Relaxed structures: Sr2MgSO6

In Sr2MgSO6, every Sr atom was replaced by Ca or Ba. Each began in the structure of Sr2MgSO6, and the atoms and the lattice relaxed within its symmetry.

Sr2MgSO6 (Fm-3m), relaxed in LDA (Quantum ESPRESSO):
{"group": "Fm-3m", "cell": {"a": 7.409}, "sites": [["Mg", "4b", 0, 0, 0.5], ["O", "24e", 0, 0, 0.2253], ["S", "4a", 0, 0, 0], ["Sr", "8c", 0.25, 0.25, 0.25]]}

Ca2MgSO6 (Fm-3m), unstable to distortion according to a learned potential, relaxed in LDA (Quantum ESPRESSO):
{"group": "Fm-3m", "cell": {"a": 7.227}, "sites": [["Ca", "8c", 0.25, 0.25, 0.25], ["Mg", "4b", 0, 0, 0.5], ["O", "24e", 0, 0, 0.2277], ["S", "4a", 0, 0, 0]]}

Ba2MgSO6 (Fm-3m), relaxed in LDA (Quantum ESPRESSO):
{"group": "Fm-3m", "cell": {"a": 7.697}, "sites": [["Ba", "8c", 0.25, 0.25, 0.25], ["Mg", "4b", 0, 0, 0.5], ["O", "24e", 0, 0, 0.2207], ["S", "4a", 0, 0, 0]]}

Ba2MgSO6 (Fm-3m), held on the lattice of Sr2MgSO6, relaxed in PBEsol (VASP):
{"group": "Fm-3m", "cell": {"a": 7.512}, "sites": [["Ba", "8c", 0.25, 0.25, 0.25], ["Mg", "4b", 0, 0, 0.5], ["O", "24e", 0, 0, 0.2241], ["S", "4a", 0, 0, 0]]}

Ba2MgSO6 (Fm-3m), held on the lattice of Sr2MgSO6, relaxed in LDA (Quantum ESPRESSO):
{"group": "Fm-3m", "cell": {"a": 7.409}, "sites": [["Ba", "8c", 0.25, 0.25, 0.25], ["Mg", "4b", 0, 0, 0.5], ["O", "24e", 0, 0, 0.2244], ["S", "4a", 0, 0, 0]]}
